FeCu3Sb4Te4 (Pm)

FeCu3Sb4Te4 was derived from CuSbTe (Pnma; itself a constructed crystal) by replacing 25% of the Cu by Fe in an ordered pattern.

The DFT code relaxed the cell in PBEsol, with the DFT code's soft PAW datasets, plane waves to 420 eV, Gaussian smearing of 0.1 eV. A copy was also relaxed with the machine-learned potential PET-OMat-S, the hybrid HISS and the hybrid HSE06.

Computing times, on virtual CPUs of a shared AMD EPYC server
Method | k-points | One run
PBEsol | 3×7×5 | 1.8 min on 2 CPUs
HISS | 3×7×5 | 2.7 min on 16 CPUs
HSE06 | 3×7×5 | 2.7 min on 16 CPUs
PET-OMat-S | n/a | under 1 s on 1 CPU
PBEsol+DMFT (w2dynamics) | 8×6×4 | not given
One run is the wall time to compute the 12-atom cell from scratch, at fixed geometry with those k-points, plus any analysis of its bands, orbitals and charges, which differs between methods. DMFT's k-points and times are for primitive cells, which can have fewer atoms, and one run covers its bands and all the iterations of its loop.

HISS is a doubly range-separated hybrid on PBE, with exact exchange only at middle range. The density of states is a broadened average over interpolated bands, and can be 20% or more from the value at the Fermi level itself. Bulk FeCu3Sb4Te4 was computed with parallel spins. At its relaxed geometry under PBEsol, the lower of two antiparallel starts ends about 75 meV per magnetic atom lower, so the moment, gap and stability given are not the ground state's.

Property | PBEsol | PET-OMat-S | HISS | HSE06
Formation energy (eV/atom) | 0.084 | 0.035 | n/a | −0.112
Spin moment per atom (μB) | 0.21 | n/a | 0.25 | 0.25
Volume per atom (Å³) | 27.56 | 29.28 | 28.85 | 29.09
Bulk modulus (GPa) | 52 | 44 | n/a | n/a
Density of states within 0.4 eV of E_F (states/eV per atom) | 0.39 | n/a | n/a | n/a
Shear modulus (GPa) | 19 | 14 | n/a | n/a

It has no band gap in PBEsol. Dynamical mean-field theory (PBEsol+DMFT in w2dynamics; U = 6.6 eV and J = 0.82 eV on Fe d; a static U of 2 eV on Sb p and 2 eV on Te p) describes the paramagnet at 600 K. Such results depend on U and J, and some true Mott insulators stay metals. The paramagnet is a bad metal, in which d electrons of Fe scatter too strongly to form quasiparticles, so it has no mass enhancement. It has unscreened d moments of up to 2.5 μB.

At 0 K, PBEsol finds no imaginary vibration at the zone centre. In PBEsol it is unstable against its elements.

The crystal is monoclinic (Pm). Its primitive cell in POSCAR format:
FeCu3Sb4Te4
1.0
12.841 0 -0.0102
0 4.2618 0
-0.0048 0 6.0423
Fe Cu Sb Te
1 3 4 4
Direct
0.1743 0.25 0.0933
0.824 0.75 0.9084
0.3241 0.75 0.5919
0.6768 0.25 0.4078
0.0248 0.25 0.3445
0.9781 0.75 0.6504
0.4806 0.75 0.8471
0.5204 0.25 0.1545
0.3193 0.25 0.3672
0.6765 0.75 0.6307
0.1768 0.75 0.8729
0.8242 0.25 0.1314